Relaxed structures: P21/c Pd7Se2(001) on Fd-3m MgAl2O4(110)

3 cells of Pd7Se2(001) on 2 of MgAl2O4(110), with [100] along [1-10]; the film is strained by +2.4% and +0.2% in the plane and −1.6% along its normal. The learned potential PET-MAD placed the film on the substrate, for up to three pairs of terminations. DFT then relaxed up to 6 Å on each side of the interface, with the rest of the substrate held and the rest of the film rigid, and the same atoms of each slab alone.

The interface (56 Al, 28 Mg, 112 O, 63 Pd and 18 Se atoms), relaxed in r2SCAN+rVV10:
277
Lattice="5.7005 0 0 0 16.1234 0 0 0 48" pbc="T T F"
O 3.697 4.549 6.899
O 3.697 12.611 6.899
O 2.929 1.198 7.105
O 2.929 9.26 7.105
Al 3.006 3.001 7.232
Al 3.006 11.063 7.232
Mg 2.95 5.984 8.098
Mg 2.95 14.045 8.098
O 1.476 2.97 8.162
Mg 5.477 4.125 8.151
O 1.476 11.032 8.162
Mg 5.477 12.187 8.151
O 1.402 7.169 8.307
O 1.402 15.23 8.307
Al 1.571 0.89 8.379
O 4.378 7.204 8.415
Al 1.571 8.952 8.379
O 4.378 15.265 8.415
Al 4.166 0.88 8.52
Al 4.166 8.942 8.52
O 4.21 2.736 8.563
O 4.21 10.797 8.563
O 0.067 0.906 9.439
O 0.067 8.968 9.439
Al 0.059 6.991 9.591
Al 0.059 15.053 9.591
O 2.78 1.151 9.721
O 2.78 9.212 9.721
O 2.862 4.902 9.847
O 0.004 5.119 9.819
O 2.862 12.964 9.847
O 0.004 13.181 9.819
Al 2.868 3.035 9.866
Al 2.868 11.097 9.866
Mg 0.008 1.99 11.103
Al 1.419 5.048 11.127
Al 4.286 5.063 11.14
O 1.259 6.923 11.132
Mg 0.008 10.051 11.103
Al 1.419 13.11 11.127
Al 4.286 13.125 11.14
O 1.259 14.985 11.132
O 1.563 3.14 11.161
O 4.139 3.13 11.212
O 4.456 6.942 11.152
Mg 2.849 7.974 11.206
O 1.563 11.202 11.161
O 4.139 11.191 11.212
O 4.456 15.004 11.152
Mg 2.849 16.036 11.206
O 2.85 4.93 12.415
O 0 5.147 12.415
O 2.85 12.992 12.415
O 0 13.209 12.415
Al 2.85 3.023 12.568
Al 0 7.054 12.568
Al 2.85 11.085 12.568
Al 0 15.116 12.568
O 0 0.899 12.721
O 2.85 1.116 12.721
O 0 8.961 12.721
O 2.85 9.178 12.721
Al 1.425 1.008 13.993
Al 4.275 1.008 13.993
O 1.578 2.915 13.993
O 4.122 2.915 13.993
Mg 0 4.031 13.993
Mg 2.85 6.046 13.993
O 1.272 7.162 13.993
O 4.429 7.162 13.993
Al 1.425 9.069 13.993
Al 4.275 9.069 13.993
O 1.578 10.976 13.993
O 4.122 10.976 13.993
Mg 0 12.093 13.993
Mg 2.85 14.108 13.993
O 1.272 15.224 13.993
O 4.429 15.224 13.993
O 0 0.899 15.265
O 2.85 1.116 15.265
O 0 8.961 15.265
O 2.85 9.178 15.265
Al 2.85 3.023 15.418
Al 0 7.054 15.418
Al 2.85 11.085 15.418
Al 0 15.116 15.418
O 2.85 4.93 15.571
O 0 5.147 15.571
O 2.85 12.992 15.571
O 0 13.209 15.571
Mg 2.85 0 16.843
Mg 0 2.015 16.843
O 1.578 3.131 16.843
O 4.122 3.131 16.843
Al 1.425 5.039 16.843
Al 4.275 5.039 16.843
O 1.272 6.946 16.843
O 4.429 6.946 16.843
Mg 2.85 8.062 16.843
Mg 0 10.077 16.843
O 1.578 11.193 16.843
O 4.122 11.193 16.843
Al 1.425 13.1 16.843
Al 4.275 13.1 16.843
O 1.272 15.007 16.843
O 4.429 15.007 16.843
O 2.85 4.93 18.115
O 0 5.147 18.115
O 2.85 12.992 18.115
O 0 13.209 18.115
Al 2.85 3.023 18.268
Al 0 7.054 18.268
Al 2.85 11.085 18.268
Al 0 15.116 18.268
O 0 0.899 18.422
O 2.85 1.116 18.422
O 0 8.961 18.422
O 2.85 9.178 18.422
Al 1.425 1.008 19.693
Al 4.275 1.008 19.693
O 1.578 2.915 19.693
O 4.122 2.915 19.693
Mg 0 4.031 19.693
Mg 2.85 6.046 19.693
O 1.272 7.162 19.693
O 4.429 7.162 19.693
Al 1.425 9.069 19.693
Al 4.275 9.069 19.693
O 1.578 10.976 19.693
O 4.122 10.976 19.693
Mg 0 12.093 19.693
Mg 2.85 14.108 19.693
O 1.272 15.224 19.693
O 4.429 15.224 19.693
O 0 0.899 20.965
O 2.85 1.116 20.965
O 0 8.961 20.965
O 2.85 9.178 20.965
Al 2.85 3.023 21.119
Al 0 7.054 21.119
Al 2.85 11.085 21.119
Al 0 15.116 21.119
O 2.85 4.93 21.272
O 0 5.147 21.272
O 2.85 12.992 21.272
O 0 13.209 21.272
O 1.573 3.142 22.526
O 4.132 3.144 22.525
Al 1.42 5.05 22.546
Al 4.283 5.051 22.542
O 1.257 6.933 22.532
O 4.448 6.931 22.527
Mg 2.856 7.995 22.498
O 1.574 11.204 22.529
O 4.134 11.206 22.53
O 4.45 14.996 22.547
Mg 2.854 16.057 22.496
Mg 0 2.019 22.552
Mg 0.003 10.075 22.552
Al 1.424 13.111 22.553
Al 4.28 13.11 22.554
O 1.252 15.001 22.553
O 2.855 4.923 23.827
O 2.851 12.982 23.834
Al 2.858 3.064 23.898
O 5.698 5.111 23.852
Al 2.857 11.102 23.909
O 0.007 13.18 23.876
O 2.858 1.182 23.977
Al 0.002 7.002 24.044
O 2.873 9.216 23.99
Al 5.695 15.066 24.081
O 5.691 0.963 24.215
O 0.008 8.991 24.183
Al 1.521 0.959 25.212
O 4.353 7.211 25.249
Al 1.526 8.954 25.235
Al 4.169 0.922 25.251
O 1.354 7.183 25.267
Al 4.201 8.984 25.252
O 1.539 10.854 25.338
O 1.356 15.306 25.308
O 4.352 15.279 25.301
O 1.532 2.874 25.35
O 4.162 2.878 25.382
O 4.155 10.928 25.375
Mg 0.004 4.081 25.516
Mg 2.877 6.048 25.458
Mg 0.057 12.088 25.493
Mg 2.849 14.1 25.488
O 2.837 1.132 26.554
Al 2.831 3.015 26.637
O 2.843 9.14 26.593
Al 2.839 11 26.675
O 2.532 12.724 26.815
O 2.841 4.744 26.931
Pd 0.257 9.743 27.634
Pd 1.051 5.602 27.667
Pd 1.827 15.723 27.883
Se 5.146 7.277 28.073
Se 5.681 1.285 28.239
Se 5.354 12.242 28.216
Pd 2.831 7.836 28.517
Pd 3.089 13.3 28.742
Pd 3.217 2.285 28.967
Pd 4.163 5.129 28.988
Pd 3.852 10.575 29.191
Pd 0.633 3.365 29.325
Pd 4.176 15.871 29.371
Pd 0.605 14.074 29.563
Pd 0.537 8.377 29.864
Pd 1.204 11.326 29.977
Pd 1.322 0.668 30.302
Pd 1.597 5.913 30.322
Se 2.886 3.933 30.791
Se 2.676 14.646 30.877
Pd 3.992 7.344 31.026
Se 2.58 9.422 30.964
Pd 4.279 12.707 31.148
Pd 4.593 1.959 31.237
Pd 5.209 4.733 31.577
Pd 5.126 9.98 31.733
Pd 5.225 15.305 31.802
Pd 1.416 2.605 32.229
Pd 1.275 13.125 32.246
Pd 1.265 7.798 32.365
Pd 2.754 0.165 32.789
Pd 2.797 5.476 32.888
Pd 2.759 10.899 32.908
Se 5.264 1.015 33.407
Se 5.264 6.389 33.407
Se 5.264 11.764 33.407
Pd 3.784 2.989 33.671
Pd 3.784 8.363 33.671
Pd 3.784 13.737 33.671
Pd 0.665 4.327 34.205
Pd 0.665 9.701 34.205
Pd 0.665 15.076 34.205
Pd 1.409 1.645 35.014
Pd 1.409 7.019 35.014
Pd 1.409 12.394 35.014
Pd 3.993 0.326 35.549
Pd 3.993 5.7 35.549
Pd 3.993 11.075 35.549
Se 2.52 3.701 35.807
Se 2.52 9.075 35.807
Se 2.52 14.45 35.807
Pd 4.953 2.786 36.309
Pd 4.953 8.16 36.309
Pd 4.953 13.535 36.309
Pd 0.639 5.064 37.048
Pd 0.639 10.438 37.048
Pd 0.639 15.813 37.048
Pd 2.599 1.847 37.471
Pd 2.599 7.221 37.471
Pd 2.599 12.596 37.471
Pd 3.363 4.588 37.913
Pd 3.363 9.962 37.913
Pd 3.363 15.337 37.913
Se 0.208 1.717 38.362
Se 0.208 7.092 38.362
Se 0.208 12.466 38.362
Pd 1.316 3.51 39.566
Pd 1.316 8.884 39.566
Pd 1.316 14.259 39.566
Pd 4.131 2.664 39.753
Pd 4.131 8.038 39.753
Pd 4.131 13.413 39.753
Pd 4.954 -0.001 39.865
Pd 2.054 0.787 39.922
Pd 4.954 5.374 39.865
Pd 2.054 6.162 39.922
Pd 4.954 10.748 39.865
Pd 2.054 11.536 39.922
Se 3.082 4.355 41.135
Se 3.082 9.73 41.135
Se 3.082 15.104 41.135

The strained slab of P21/c Pd7Se2(001) alone (63 Pd and 18 Se atoms), relaxed in r2SCAN+rVV10:
81
Lattice="5.7005 0 0 0 16.1234 0 0 0 26.88" pbc="T T F"
Se 5.145 6.951 6.71
Pd 2.003 15.845 6.842
Pd 1.667 10.17 6.949
Pd 1.447 5.717 7.047
Se 0.144 1.283 7.124
Se 0.009 12.005 7.198
Pd 3.366 2.275 7.69
Pd 3.084 7.844 7.684
Pd 3.397 13.159 7.711
Pd 4.149 5.217 8.079
Pd 4.202 10.439 8.24
Pd 4.339 15.854 8.213
Pd 0.574 3.323 8.405
Pd 0.687 13.997 8.448
Pd 0.432 8.248 8.509
Pd 1.363 0.65 9.26
Pd 1.399 11.409 9.266
Se 2.835 3.724 9.59
Pd 1.579 5.797 9.628
Se 2.77 14.652 9.747
Se 2.61 9.283 9.774
Pd 4.425 1.847 10.162
Pd 4.153 7.266 10.167
Pd 4.339 12.631 10.169
Pd 5.089 4.582 10.674
Pd 5.243 9.943 10.701
Pd 5.256 15.286 10.736
Pd 1.358 2.532 11.224
Pd 1.344 13.218 11.249
Pd 1.275 7.849 11.272
Pd 2.748 0.109 11.725
Pd 2.757 10.837 11.755
Pd 2.823 5.546 12.015
Se 5.279 1.032 12.377
Se 5.279 6.406 12.377
Se 5.279 11.781 12.377
Pd 3.8 3.005 12.641
Pd 3.8 8.38 12.641
Pd 3.8 13.754 12.641
Pd 0.68 4.344 13.174
Pd 0.68 9.718 13.174
Pd 0.68 15.093 13.174
Pd 1.424 1.662 13.984
Pd 1.424 7.036 13.984
Pd 1.424 12.411 13.984
Pd 4.008 0.343 14.518
Pd 4.008 5.717 14.518
Pd 4.008 11.092 14.518
Se 2.535 3.718 14.777
Se 2.535 9.092 14.777
Se 2.535 14.467 14.777
Pd 4.968 2.803 15.279
Pd 4.968 8.177 15.279
Pd 4.968 13.552 15.279
Pd 0.654 5.081 16.018
Pd 0.654 10.455 16.018
Pd 0.654 15.83 16.018
Pd 2.615 1.864 16.441
Pd 2.615 7.238 16.441
Pd 2.615 12.613 16.441
Pd 3.378 4.605 16.883
Pd 3.378 9.979 16.883
Pd 3.378 15.354 16.883
Se 0.223 1.734 17.332
Se 0.223 7.108 17.332
Se 0.223 12.483 17.332
Pd 1.331 3.527 18.536
Pd 1.331 8.901 18.536
Pd 1.331 14.276 18.536
Pd 4.146 2.681 18.722
Pd 4.146 8.055 18.722
Pd 4.146 13.43 18.722
Pd 4.969 0.016 18.835
Pd 4.969 5.391 18.835
Pd 4.969 10.765 18.835
Pd 2.069 0.804 18.892
Pd 2.069 6.179 18.892
Pd 2.069 11.553 18.892
Se 3.097 4.372 20.104
Se 3.097 9.746 20.104
Se 3.097 15.121 20.104

The interface (56 Al, 28 Mg, 112 O, 63 Pd and 18 Se atoms), relaxed in r2SCAN+rVV10:
277
Lattice="5.7005 0 0 0 16.1234 0 0 0 48" pbc="T T F"
O 3.697 4.549 7.013
O 3.697 12.611 7.013
O 2.929 1.198 7.218
O 2.929 9.26 7.218
Al 3.006 3.001 7.346
Al 3.006 11.063 7.346
Mg 2.95 5.984 8.212
Mg 2.95 14.045 8.212
O 1.476 2.97 8.276
Mg 5.477 4.125 8.265
O 1.476 11.032 8.276
Mg 5.477 12.187 8.265
O 1.402 7.169 8.421
O 1.402 15.23 8.421
Al 1.571 0.89 8.492
O 4.378 7.204 8.529
Al 1.571 8.952 8.492
O 4.378 15.265 8.529
Al 4.166 0.88 8.634
Al 4.166 8.942 8.634
O 4.21 2.736 8.677
O 4.21 10.797 8.677
O 0.067 0.906 9.553
O 0.067 8.968 9.553
Al 0.059 6.991 9.705
Al 0.059 15.053 9.705
O 2.78 1.151 9.835
O 2.78 9.212 9.835
O 0.004 5.119 9.933
O 0.004 13.181 9.933
Al 2.868 3.035 9.98
O 2.862 4.902 9.96
Al 2.868 11.097 9.98
O 2.862 12.964 9.96
Mg 0.008 1.99 11.217
Al 1.419 5.048 11.24
O 1.259 6.923 11.245
Mg 0.008 10.051 11.217
Al 1.419 13.11 11.24
O 1.259 14.985 11.245
O 1.563 3.14 11.274
O 4.139 3.13 11.326
Al 4.286 5.063 11.254
O 4.456 6.942 11.265
Mg 2.849 7.974 11.32
O 1.563 11.202 11.274
O 4.139 11.191 11.326
Al 4.286 13.125 11.254
O 4.456 15.004 11.265
Mg 2.849 16.036 11.32
O 2.85 4.93 12.528
O 0 5.147 12.528
O 2.85 12.992 12.528
O 0 13.209 12.528
Al 2.85 3.023 12.681
Al 0 7.054 12.681
Al 2.85 11.085 12.681
Al 0 15.116 12.681
O 0 0.899 12.835
O 2.85 1.116 12.835
O 0 8.961 12.835
O 2.85 9.178 12.835
Al 1.425 1.008 14.106
Al 4.275 1.008 14.106
O 1.578 2.915 14.106
O 4.122 2.915 14.106
Mg 0 4.031 14.106
Mg 2.85 6.046 14.106
O 1.272 7.162 14.106
O 4.429 7.162 14.106
Al 1.425 9.069 14.106
Al 4.275 9.069 14.106
O 1.578 10.976 14.106
O 4.122 10.976 14.106
Mg 0 12.093 14.106
Mg 2.85 14.108 14.106
O 1.272 15.224 14.106
O 4.429 15.224 14.106
O 0 0.899 15.378
O 2.85 1.116 15.378
O 0 8.961 15.378
O 2.85 9.178 15.378
Al 2.85 3.023 15.532
Al 0 7.054 15.532
Al 2.85 11.085 15.532
Al 0 15.116 15.532
O 2.85 4.93 15.685
O 0 5.147 15.685
O 2.85 12.992 15.685
O 0 13.209 15.685
Mg 2.85 0 16.957
Mg 0 2.015 16.957
O 1.578 3.131 16.957
O 4.122 3.131 16.957
Al 1.425 5.039 16.957
Al 4.275 5.039 16.957
O 1.272 6.946 16.957
O 4.429 6.946 16.957
Mg 2.85 8.062 16.957
Mg 0 10.077 16.957
O 1.578 11.193 16.957
O 4.122 11.193 16.957
Al 1.425 13.1 16.957
Al 4.275 13.1 16.957
O 1.272 15.007 16.957
O 4.429 15.007 16.957
O 2.85 4.93 18.229
O 0 5.147 18.229
O 2.85 12.992 18.229
O 0 13.209 18.229
Al 2.85 3.023 18.382
Al 0 7.054 18.382
Al 2.85 11.085 18.382
Al 0 15.116 18.382
O 0 0.899 18.535
O 2.85 1.116 18.535
O 0 8.961 18.535
O 2.85 9.178 18.535
Al 1.425 1.008 19.807
Al 4.275 1.008 19.807
O 1.578 2.915 19.807
O 4.122 2.915 19.807
Mg 0 4.031 19.807
Mg 2.85 6.046 19.807
O 1.272 7.162 19.807
O 4.429 7.162 19.807
Al 1.425 9.069 19.807
Al 4.275 9.069 19.807
O 1.578 10.976 19.807
O 4.122 10.976 19.807
Mg 0 12.093 19.807
Mg 2.85 14.108 19.807
O 1.272 15.224 19.807
O 4.429 15.224 19.807
O 0 0.899 21.079
O 2.85 1.116 21.079
O 0 8.961 21.079
O 2.85 9.178 21.079
Al 2.85 3.023 21.232
Al 0 7.054 21.232
Al 2.85 11.085 21.232
Al 0 15.116 21.232
O 2.85 4.93 21.385
O 0 5.147 21.385
O 2.85 12.992 21.385
O 0 13.209 21.385
O 1.58 3.145 22.648
O 4.137 3.145 22.635
O 1.249 6.921 22.649
Mg 2.842 7.966 22.567
O 1.562 11.2 22.632
O 4.127 11.197 22.619
Mg 2.858 16.064 22.627
Mg 0.013 2.018 22.665
Al 1.422 5.042 22.657
Al 4.286 5.042 22.66
O 4.447 6.926 22.663
Mg 5.694 10.065 22.682
Al 1.424 13.111 22.672
Al 4.281 13.12 22.668
O 1.262 14.996 22.66
O 4.457 15.005 22.658
O 2.855 4.93 23.936
Al 2.868 3.067 24.028
O 0.012 5.104 23.974
Al 2.843 11.088 23.979
O 2.859 12.972 23.955
O 0.003 13.179 23.984
O 2.876 1.191 24.112
O 2.799 9.174 24.054
Al 0.003 6.98 24.175
Al 0.051 15.067 24.201
O 0.067 0.98 24.328
O 5.686 8.944 24.312
Al 4.237 0.949 25.318
Al 4.13 8.919 25.306
Al 1.517 8.956 25.34
O 4.172 10.78 25.335
Al 1.565 0.933 25.404
O 1.327 7.189 25.413
O 4.354 7.155 25.439
O 1.413 15.282 25.42
O 4.405 15.312 25.402
O 1.612 2.907 25.521
O 4.211 2.905 25.451
O 1.509 10.923 25.46
Mg 0.045 4.071 25.635
Mg 2.808 6.029 25.571
Mg 5.558 12.1 25.611
Mg 2.931 14.115 25.64
Al 2.887 10.967 26.649
O 2.967 1.158 26.666
O 2.846 9.143 26.657
Al 2.957 3.026 26.791
O 3.447 12.655 26.841
O 2.877 4.767 27.081
Pd 4.641 5.803 27.758
Se 0.282 1.462 27.99
Se 0.617 12.595 28.224
Se 0.625 7.334 28.433
Pd 3.741 0.686 28.603
Pd 3.982 11.797 28.715
Pd 4.839 9.14 28.751
Pd 4.838 3.364 28.954
Pd 1.542 5.189 29.074
Pd 4.852 14.327 29.112
Pd 1.568 10.553 29.202
Pd 1.356 15.892 29.33
Pd 1.984 2.557 29.571
Pd 2.469 7.898 29.95
Pd 2.12 13.316 30.044
Pd 5.024 6.524 30.513
Se 3.399 4.497 30.571
Se 3.602 10.037 30.664
Se 3.416 15.422 30.702
Pd 5.074 1.228 30.872
Pd 5.316 11.928 30.953
Pd 0.334 9.135 31.315
Pd 0.322 3.977 31.39
Pd 0.249 14.677 31.54
Pd 2.05 6.071 31.914
Pd 2.014 0.819 31.968
Pd 2.116 11.391 32.008
Pd 3.546 3.069 32.538
Pd 3.505 13.752 32.548
Pd 3.604 8.372 32.585
Se 0.299 2.196 33.085
Se 0.363 7.479 33.104
Se 0.349 12.87 33.181
Pd 4.559 0.193 33.365
Pd 4.559 5.567 33.365
Pd 4.559 10.942 33.365
Pd 1.439 4.229 33.899
Pd 1.439 9.603 33.899
Pd 1.439 14.977 33.899
Pd 2.183 1.536 34.708
Pd 2.183 6.911 34.708
Pd 2.183 12.285 34.708
Pd 4.767 2.855 35.243
Pd 4.767 8.23 35.243
Pd 4.767 13.604 35.243
Se 3.294 4.855 35.501
Se 3.294 10.229 35.501
Se 3.294 15.604 35.501
Pd 0.01 0.243 35.942
Pd 0.01 5.618 35.942
Pd 0.01 10.992 35.942
Pd 1.533 3.336 36.615
Pd 1.533 8.71 36.615
Pd 1.533 14.085 36.615
Pd 3.404 1.353 37.21
Pd 3.404 6.727 37.21
Pd 3.404 12.101 37.21
Pd 4.188 4.061 37.745
Pd 4.188 9.436 37.745
Pd 4.188 14.81 37.745
Se 0.069 2.039 38.176
Se 0.069 7.414 38.176
Se 0.069 12.789 38.176
Pd 1.314 5.35 38.341
Pd 1.314 10.724 38.341
Pd 1.314 16.099 38.341
Pd 2.29 2.825 39.413
Pd 2.29 8.199 39.413
Pd 2.29 13.574 39.413
Pd 4.328 0.811 39.803
Pd 4.328 6.186 39.803
Pd 4.328 11.56 39.803
Pd 5.436 3.591 40.136
Pd 5.436 8.966 40.136
Pd 5.436 14.34 40.136
Pd 1.391 0.514 40.843
Pd 1.391 5.889 40.843
Pd 1.391 11.263 40.843
Se 3.244 4.356 41.038
Se 3.244 9.73 41.038
Se 3.244 15.105 41.038

The strained slab of P21/c Pd7Se2(001) alone (63 Pd and 18 Se atoms), relaxed in r2SCAN+rVV10:
81
Lattice="5.7005 0 0 0 16.1234 0 0 0 26.88" pbc="T T F"
Se 5.444 1.412 6.817
Se 5.445 6.787 6.82
Se 5.447 12.165 6.817
Pd 0.809 4.999 8.024
Pd 0.806 10.373 8.023
Pd 0.808 15.747 8.023
Pd 3.588 11.258 8.149
Pd 3.587 0.51 8.153
Pd 4.465 3.17 8.209
Pd 3.588 5.882 8.155
Pd 4.464 8.543 8.211
Pd 4.464 13.919 8.209
Pd 1.486 2.286 8.381
Pd 1.487 7.661 8.383
Pd 1.486 13.035 8.384
Se 2.661 4.054 9.533
Se 2.659 9.434 9.53
Se 2.66 14.806 9.533
Pd 5.249 1.237 10.059
Pd 5.249 6.612 10.059
Pd 5.245 11.986 10.058
Pd 0.25 3.982 10.496
Pd 0.251 9.357 10.496
Pd 0.25 14.731 10.496
Pd 2.245 0.699 10.897
Pd 2.246 6.072 10.896
Pd 2.244 11.449 10.898
Pd 3.601 3.037 11.59
Pd 3.6 8.412 11.586
Pd 3.601 13.787 11.589
Se 0.398 2.082 12.173
Se 0.398 7.456 12.174
Se 0.398 12.831 12.172
Pd 4.584 0.138 12.398
Pd 4.584 5.512 12.398
Pd 4.584 10.886 12.398
Pd 1.465 4.173 12.932
Pd 1.465 9.548 12.932
Pd 1.465 14.922 12.932
Pd 2.208 1.481 13.742
Pd 2.208 6.856 13.742
Pd 2.208 12.23 13.742
Pd 4.792 2.8 14.276
Pd 4.792 8.175 14.276
Pd 4.792 13.549 14.276
Se 3.32 4.8 14.534
Se 3.32 10.174 14.534
Se 3.32 15.549 14.534
Pd 0.035 0.188 14.975
Pd 0.035 5.563 14.975
Pd 0.035 10.937 14.975
Pd 1.558 3.281 15.649
Pd 1.558 8.655 15.649
Pd 1.558 14.03 15.649
Pd 3.429 1.297 16.243
Pd 3.429 6.672 16.243
Pd 3.429 12.046 16.243
Pd 4.214 4.006 16.778
Pd 4.214 9.381 16.778
Pd 4.214 14.755 16.778
Se 0.094 1.984 17.209
Se 0.094 7.359 17.209
Se 0.094 12.733 17.209
Pd 1.339 5.295 17.374
Pd 1.339 10.669 17.374
Pd 1.339 16.044 17.374
Pd 2.316 2.77 18.446
Pd 2.316 8.144 18.446
Pd 2.316 13.519 18.446
Pd 4.354 0.756 18.836
Pd 4.354 6.13 18.836
Pd 4.354 11.505 18.836
Pd 5.461 3.536 19.169
Pd 5.461 8.911 19.169
Pd 5.461 14.285 19.169
Pd 1.417 0.459 19.877
Pd 1.417 5.834 19.877
Pd 1.417 11.208 19.877
Se 3.269 4.301 20.071
Se 3.269 9.675 20.071
Se 3.269 15.05 20.071
